Relaxed point defects in SiZn2Se4 (I-4)

Each is one defect in a periodic cell, named by the atoms that it adds and removes. Nearby atoms may have rearranged, and its site needn't be the most stable one. Unless it was free, the lattice is the bulk crystal's, which may come from another functional.

Zn in place of one Se atom (Se31Si8Zn17, charge -3, atomic moments summing to 0.5 μB), relaxed in r2SCAN+rVV10:
56
Lattice="-10.8018 0 0 0 -10.8018 0 -5.4009 -5.4009 10.9546" pbc="T T T"
Si -5.386 -5.436 0.044
Si -10.739 -0.128 0.037
Zn -8.291 -8.236 0.411
Se -1.564 -1.271 1.261
Se -4.036 -9.625 1.398
Se -1.33 -6.577 1.397
Se -9.464 -4.174 1.396
Se -6.797 -1.173 1.366
Se -6.765 -6.524 1.46
Se -4.038 -4.263 1.461
Zn -9.396 -9.953 1.643
Zn -10.492 -8.07 2.571
Zn -10.846 -2.515 2.645
Zn -5.366 -8.045 2.732
Zn -5.453 -2.708 2.777
Se -9.376 -11.6 3.452
Se -12.322 -9.268 3.992
Se -3.855 -12.127 4.058
Se -6.84 -9.435 4.11
Se -3.9 -6.667 4.118
Se -12.195 -4.025 4.088
Se -7.001 -3.937 4.144
Se -9.224 -6.649 4.157
Zn -10.782 -10.739 5.207
Si -8.386 -13.303 5.548
Si -8.069 -8.081 5.493
Si -2.717 -8.083 5.485
Zn -5.491 -5.305 5.453
Si -13.442 -2.688 5.453
Zn -5.412 -10.875 5.55
Zn -10.741 -5.371 5.615
Se -12.034 -12.265 6.78
Se -9.456 -9.326 6.825
Se -4.048 -9.331 6.901
Se -6.682 -6.955 6.916
Se -12.14 -6.936 6.915
Se -4.005 -3.857 6.868
Se -6.662 -12.38 6.981
Se -9.463 -3.999 7.114
Zn -13.476 -10.879 8.208
Zn -8.066 -10.852 8.164
Zn -8.096 -5.511 8.307
Zn -13.496 -5.414 8.274
Se -15.059 -6.897 9.398
Se -6.539 -14.941 9.529
Se -6.6 -9.453 9.514
Se -12.062 -14.78 9.623
Se -14.971 -12.208 9.634
Se -9.595 -12.184 9.583
Se -11.956 -9.497 9.551
Se -9.74 -6.837 9.552
Si -10.833 -16.176 10.927
Zn -7.998 -13.565 10.918
Si -5.401 -10.796 10.936
Zn -8.202 -8.213 10.897
Zn -13.528 -8.105 10.869

Si in place of one Se atom (Se31Si9Zn16, charge -2), relaxed in r2SCAN+rVV10:
56
Lattice="-10.8018 0 0 0 -10.8018 0 -5.4009 -5.4009 10.9546" pbc="T T T"
Si -5.402 -5.4 0.015
Si -10.687 -10.713 0.15
Zn -8.208 -8.341 0.188
Se -4.033 -9.619 1.403
Se -6.782 -6.556 1.386
Se -1.368 -6.56 1.421
Se -3.99 -4.256 1.41
Se -9.445 -4.206 1.395
Se -6.751 -1.19 1.384
Se -1.437 -1.192 1.37
Si -9.265 -9.834 1.651
Zn -10.681 -8.24 2.547
Zn -5.414 -8.065 2.704
Zn -5.373 -2.712 2.699
Zn -10.826 -2.628 2.682
Se -9.238 -12.059 3.972
Se -3.883 -12.126 4.071
Se -12.367 -9.391 4.063
Se -6.906 -9.431 4.096
Se -9.318 -6.717 4.081
Se -3.895 -6.717 4.086
Se -12.308 -4.035 4.077
Se -6.937 -4.041 4.053
Zn -10.812 -10.762 5.371
Si -13.498 -13.488 5.482
Si -8.149 -13.48 5.461
Zn -5.403 -10.792 5.495
Si -8.12 -8.056 5.471
Si -2.725 -8.097 5.504
Zn -10.804 -5.395 5.495
Zn -5.426 -5.373 5.471
Se -12.113 -12.292 6.859
Se -6.734 -12.34 6.883
Se -9.475 -9.283 6.86
Se -4.089 -9.275 6.928
Se -12.154 -6.913 6.908
Se -6.734 -6.916 6.897
Se -9.48 -3.865 6.902
Se -4.06 -3.866 6.89
Zn -13.515 -10.82 8.244
Zn -8.104 -10.81 8.198
Zn -8.095 -5.377 8.247
Zn -13.52 -5.408 8.285
Se -6.579 -14.857 9.548
Se -11.944 -14.816 9.518
Se -6.571 -9.453 9.523
Se -11.972 -9.432 9.545
Se -15.091 -6.763 9.523
Se -9.639 -6.786 9.53
Se -15.001 -12.199 9.583
Se -9.624 -12.161 9.555
Zn -8.048 -13.509 10.932
Si -5.4 -10.828 10.948
Zn -13.549 -8.066 10.894
Zn -8.09 -8.113 10.93
Si -10.797 -5.393 10.927

Si in place of one Se atom (Se31Si9Zn16, charge -1, atomic moments summing to 0.4 μB), relaxed in r2SCAN+rVV10:
56
Lattice="-10.8018 0 0 0 -10.8018 0 -5.4009 -5.4009 10.9546" pbc="T T T"
Zn -8.055 -8.225 0.045
Zn -2.634 -8.115 0.003
Si -10.789 -5.448 0.022
Si -5.381 -5.386 0.012
Si -10.726 -10.814 0.06
Si -9.374 -9.57 1.417
Se -4.033 -9.63 1.405
Se -6.76 -6.549 1.383
Se -9.42 -4.233 1.411
Se -4.017 -4.208 1.422
Se -1.394 -1.208 1.397
Se -6.816 -1.13 1.367
Se -1.337 -6.602 1.455
Zn -5.411 -8.078 2.71
Zn -10.826 -2.707 2.713
Zn -5.429 -2.667 2.701
Zn -10.705 -8.224 2.759
Se -9.297 -12.12 4.048
Se -3.887 -12.124 4.053
Se -12.377 -9.445 4.091
Se -6.945 -9.437 4.066
Se -9.308 -6.693 4.112
Se -3.888 -6.729 4.075
Se -12.345 -4.062 4.086
Se -6.941 -4.05 4.051
Si -8.113 -13.488 5.466
Si -2.721 -13.492 5.482
Zn -10.824 -10.779 5.451
Zn -5.411 -10.786 5.459
Si -8.116 -8.065 5.485
Si -2.73 -8.097 5.506
Zn -10.827 -5.385 5.513
Zn -5.417 -5.39 5.466
Se -12.137 -12.318 6.883
Se -6.722 -12.332 6.876
Se -9.469 -9.276 6.885
Se -4.107 -9.273 6.907
Se -12.15 -6.933 6.913
Se -6.731 -6.92 6.904
Se -4.085 -3.87 6.889
Se -9.475 -3.845 6.896
Zn -13.521 -10.798 8.225
Zn -8.092 -10.809 8.208
Zn -8.098 -5.377 8.233
Zn -13.517 -5.399 8.251
Se -11.902 -14.819 9.461
Se -11.96 -9.433 9.535
Se -15.059 -6.808 9.494
Se -9.629 -6.785 9.537
Se -6.554 -14.864 9.551
Se -14.995 -12.183 9.565
Se -9.6 -12.163 9.573
Se -6.564 -9.47 9.557
Zn -13.528 -8.102 10.903
Zn -8.084 -8.113 10.94
Si -10.796 -5.387 10.918

Si in place of one Zn atom (Se64Si17Zn31, charge +2), relaxed in r2SCAN+rVV10:
112
Lattice="10.8018 10.8018 0 -10.8018 10.8018 0 0 10.8018 10.9546" pbc="T T T"
Si 0.078 5.421 0.014
Zn -2.709 8.124 0.021
Si -5.397 10.796 0.005
Si 10.715 10.773 0.015
Zn -2.689 13.502 0
Zn 2.694 13.492 0.003
Si 5.391 16.196 0.008
Zn 2.72 18.858 0.021
Se -4.032 6.569 1.408
Se 1.388 6.592 1.439
Se -6.782 9.629 1.413
Se 4.003 9.632 1.418
Se -1.384 9.653 1.418
Se -4.021 11.964 1.404
Se 1.363 11.971 1.411
Se 6.728 11.951 1.441
Se -1.382 15.036 1.419
Se 4.004 15.044 1.416
Se -6.744 15.058 1.439
Se -4.021 17.377 1.408
Se 1.365 17.353 1.411
Se -1.334 4.159 1.503
Se -9.488 12.052 1.492
Se -1.406 20.419 1.451
Si -0.005 2.703 2.738
Zn -0.002 8.148 2.745
Zn 5.398 8.102 2.716
Zn -5.358 13.505 2.732
Zn -0.001 13.505 2.739
Zn 5.356 13.507 2.739
Zn -0.002 18.862 2.746
Zn 5.402 18.904 2.764
Se -1.549 6.769 4.046
Se -6.907 12.108 4.038
Se -9.344 14.827 3.972
Se 6.922 14.901 4.031
Se 1.56 20.242 4.034
Se -1.448 22.985 3.991
Se -3.865 9.495 4.059
Se 1.546 9.493 4.062
Se -1.526 12.132 4.07
Se 3.855 12.129 4.073
Se -3.844 14.88 4.057
Se 1.539 14.879 4.058
Se -6.926 17.526 4.074
Se -1.534 17.516 4.076
Se 3.879 17.516 4.073
Se -3.866 20.28 4.062
Si 2.694 8.102 5.47
Zn -0.002 10.805 5.478
Zn 5.365 10.776 5.459
Si -2.696 13.495 5.479
Si 2.687 13.504 5.481
Si 8.068 13.578 5.468
Zn -5.363 16.209 5.458
Zn 0.008 16.188 5.479
Zn 5.393 16.206 5.5
Zn 10.719 16.278 5.487
Si -2.707 18.891 5.473
Si 2.709 18.876 5.486
Si 8.086 18.926 5.487
Zn 0.092 21.508 5.496
Zn 5.416 21.593 5.499
Si 2.719 24.218 5.464
Se -6.789 14.693 6.817
Se -4.034 23.111 6.829
Se -1.333 9.281 6.896
Se 1.309 12.344 6.901
Se -4.094 12.358 6.901
Se -1.324 14.663 6.893
Se 4.077 14.653 6.893
Se -9.482 17.719 6.876
Se -4.075 17.739 6.911
Se 1.317 17.729 6.902
Se 6.726 17.738 6.897
Se -6.747 20.063 6.902
Se -1.34 20.086 6.87
Se 4.059 20.078 6.888
Se 1.303 23.131 6.877
Se -1.323 25.48 6.867
Zn -2.72 10.812 8.196
Zn 2.692 10.822 8.195
Zn -2.697 16.182 8.197
Zn 2.717 16.201 8.196
Zn 8.106 16.226 8.235
Zn -2.682 21.609 8.239
Zn 2.694 21.59 8.238
Zn 2.679 26.999 8.237
Se -6.556 17.568 9.522
Se 4.237 17.575 9.532
Se -4.23 20.236 9.535
Se 1.154 20.222 9.542
Se 6.578 20.242 9.549
Se -1.155 22.99 9.53
Se 4.23 22.983 9.53
Se -4.218 25.633 9.539
Se 1.165 25.622 9.544
Se -1.142 28.393 9.53
Se -1.167 12.192 9.556
Se -4.21 14.831 9.568
Se 1.184 14.816 9.567
Se -1.182 17.525 9.602
Se -9.603 20.284 9.621
Se -6.576 22.975 9.552
Zn 2.791 13.579 10.943
Si 5.42 16.213 10.944
Zn 2.711 18.91 10.934
Zn 8.098 18.886 10.934
Si 5.373 21.591 10.95
Zn 8.018 24.209 10.943
Si -0.002 21.609 10.953
Si -0.009 26.993 10.953

One Zn vacancy (Se64Si16Zn31, charge -2), relaxed in r2SCAN+rVV10:
111
Lattice="10.8018 10.8018 0 -10.8018 10.8018 0 0 10.8018 10.9546" pbc="T T T"
Si -0.022 5.4 0
Si -5.405 10.78 0.002
Si 5.399 10.818 0.004
Zn -8.122 13.484 0.023
Zn 8.109 13.503 0.032
Si -5.404 16.196 0.002
Si 0.016 16.2 0
Si 5.398 16.204 0.002
Zn -2.674 18.905 0.024
Zn 2.698 18.897 0.033
Si -0.005 21.601 0.038
Se -1.364 4.231 1.432
Se -4.035 6.587 1.399
Se 1.363 6.582 1.395
Se -6.787 9.643 1.441
Se -1.373 9.636 1.398
Se 4.028 9.632 1.41
Se -9.461 11.991 1.441
Se -4.04 11.974 1.403
Se 1.362 11.972 1.391
Se 6.772 11.969 1.433
Se -6.772 15.026 1.42
Se -1.373 15.023 1.399
Se 4.021 15.027 1.405
Se -4.044 17.377 1.412
Se 1.349 17.381 1.426
Se -1.359 20.417 1.446
Zn -0.004 8.107 2.725
Zn 0.004 13.501 2.726
Zn -5.404 13.488 2.762
Zn 5.414 13.523 2.754
Zn -5.4 18.916 2.761
Zn 5.383 18.893 2.755
Zn 0.057 18.944 2.86
Zn -0.065 24.263 2.859
Se -3.852 14.873 4.05
Se -1.515 6.739 4.077
Se -3.866 9.475 4.061
Se 1.532 9.476 4.06
Se -1.52 12.135 4.072
Se 3.878 12.135 4.071
Se -6.922 12.151 4.094
Se -9.254 14.869 4.068
Se 1.529 14.871 4.064
Se 6.912 14.911 4.071
Se -6.941 17.536 4.061
Se -1.541 17.535 4.077
Se 3.897 17.507 4.085
Se -3.87 20.257 4.077
Se 1.527 20.317 4.131
Se -1.529 22.892 4.138
Si 8.113 13.469 5.413
Si 2.677 18.935 5.417
Si 2.696 8.097 5.48
Zn 0.003 10.797 5.479
Si -2.703 13.502 5.481
Si 2.699 13.498 5.476
Zn -5.397 16.201 5.469
Zn -0.007 16.227 5.477
Zn 5.402 16.2 5.489
Si -2.669 18.919 5.54
Si 8.096 18.901 5.477
Zn -5.368 21.609 5.48
Zn 5.375 21.589 5.484
Si 2.667 24.285 5.544
Zn 0.013 26.969 5.479
Se -1.288 20.078 6.814
Se 1.288 23.135 6.832
Se -1.336 9.277 6.888
Se -4.071 12.326 6.892
Se 1.323 12.329 6.895
Se -6.703 14.699 6.877
Se -1.336 14.675 6.889
Se 4.064 14.658 6.898
Se -9.479 17.735 6.895
Se -4.106 17.715 6.883
Se 1.342 17.729 6.878
Se 6.726 17.749 6.906
Se -6.742 20.083 6.882
Se 4.062 20.058 6.885
Se -4.074 23.15 6.888
Se -1.355 25.478 6.869
Zn -2.657 21.544 8.095
Zn 2.662 21.665 8.1
Zn -8.085 16.193 8.203
Zn -2.715 16.222 8.203
Zn 2.687 16.205 8.195
Zn 8.114 16.201 8.195
Zn -8.105 21.6 8.231
Zn 8.105 21.609 8.231
Se -1.156 17.586 9.516
Se 4.233 17.567 9.536
Se -4.219 20.252 9.533
Se 1.199 20.256 9.523
Se -1.179 22.956 9.508
Se 4.235 22.964 9.525
Se -4.218 25.641 9.548
Se 1.171 25.632 9.528
Se -1.166 28.374 9.545
Se -1.164 12.172 9.559
Se -4.213 14.837 9.563
Se 1.177 14.838 9.558
Se -6.576 17.582 9.551
Se -9.629 20.239 9.57
Se 6.589 20.238 9.568
Se -6.577 22.974 9.554
Zn -2.701 18.905 10.925
Zn 2.697 18.917 10.936
Si -0.001 21.6 10.921
Zn -2.685 24.273 10.934
Zn 2.707 24.295 10.927

Zn in place of one Si atom (Se64Si15Zn33, charge -2), relaxed in r2SCAN+rVV10:
112
Lattice="10.8018 10.8018 0 -10.8018 10.8018 0 0 10.8018 10.9546" pbc="T T T"
Zn 2.712 8.097 0.008
Zn 10.798 10.796 -0.001
Zn -2.705 13.496 0.01
Si -5.403 16.2 0.013
Zn -8.138 13.443 0.07
Zn -2.654 18.952 0.069
Se -1.377 4.227 1.407
Se -4.03 6.564 1.4
Se 1.357 6.578 1.402
Se -6.78 9.623 1.406
Se -1.375 9.627 1.408
Se 4.033 9.633 1.416
Se -4.042 11.972 1.414
Se 1.364 11.977 1.402
Se 6.773 11.983 1.395
Se -6.779 15.042 1.408
Se -1.367 15.027 1.408
Se 4.021 15.035 1.404
Se -4.031 17.368 1.4
Se 1.369 17.375 1.406
Se -9.338 11.995 1.498
Se -1.474 20.409 1.507
Zn -5.403 8.103 2.712
Zn 0.004 8.103 2.75
Zn -10.72 13.495 2.663
Zn -5.423 13.507 2.732
Zn -0.004 13.502 2.749
Zn 5.404 13.498 2.713
Zn -5.377 18.904 2.732
Zn -0.076 18.916 2.665
Se -3.871 14.876 4.044
Se 1.522 20.251 4.03
Se -1.502 22.964 4.041
Se -1.528 6.736 4.074
Se -3.868 9.465 4.053
Se 1.531 9.479 4.07
Se -6.928 12.132 4.08
Se -1.522 12.131 4.081
Se 3.882 12.14 4.067
Se -9.263 14.899 4.079
Se 1.539 14.868 4.065
Se 6.934 14.871 4.052
Se -6.921 17.541 4.056
Se -1.524 17.514 4.089
Se 3.881 17.535 4.064
Se -3.859 20.281 4.064
Zn 0.005 21.599 5.43
Si -2.699 8.109 5.488
Zn -5.399 10.802 5.463
Zn 0.001 10.795 5.519
Si -8.101 13.515 5.472
Si -2.717 13.502 5.475
Si 2.69 13.482 5.49
Zn -10.788 16.201 5.481
Zn -5.399 16.2 5.468
Zn -0.005 16.194 5.48
Zn 5.404 16.193 5.469
Si -8.092 18.902 5.478
Si -2.704 18.889 5.47
Si 2.684 18.903 5.459
Zn -5.393 21.585 5.464
Si -2.689 24.294 5.46
Se -1.367 9.29 6.91
Se -4.1 12.332 6.865
Se 1.346 12.313 6.918
Se -6.738 14.684 6.894
Se -1.333 14.669 6.87
Se 4.064 14.676 6.884
Se -9.484 17.741 6.879
Se -4.076 17.728 6.896
Se 1.333 17.726 6.891
Se 6.726 17.725 6.889
Se -6.715 20.076 6.864
Se -1.331 20.079 6.869
Se 4.062 20.069 6.873
Se -4.074 23.137 6.881
Se 1.324 23.131 6.875
Se -1.343 25.48 6.884
Zn -8.102 16.23 8.213
Zn -2.703 16.182 8.21
Zn 2.699 16.199 8.238
Zn -2.701 21.602 8.198
Zn 2.7 21.606 8.198
Zn -2.697 27.008 8.238
Zn -2.691 10.882 8.285
Zn -8.112 21.527 8.289
Se -1.186 12.27 9.44
Se -4.231 14.832 9.549
Se -6.56 17.578 9.54
Se -1.163 17.567 9.526
Se 4.243 17.581 9.54
Se -9.599 20.137 9.458
Se -4.218 20.243 9.55
Se 1.18 20.236 9.547
Se 6.581 20.232 9.547
Se -6.566 22.98 9.539
Se -1.169 22.975 9.537
Se 4.231 22.967 9.535
Se 1.176 25.644 9.539
Se -1.175 28.383 9.543
Se 1.188 14.827 9.556
Se -4.23 25.631 9.553
Zn -2.643 13.453 10.878
Si -5.403 16.199 10.935
Zn -8.15 18.938 10.884
Zn -2.695 18.887 10.938
Zn 2.703 24.305 10.936
Si -0.008 16.181 10.95
Si -5.42 21.606 10.953
Si -0.003 21.6 10.951
Si 5.418 21.595 10.95
Si 0.004 27.021 10.951
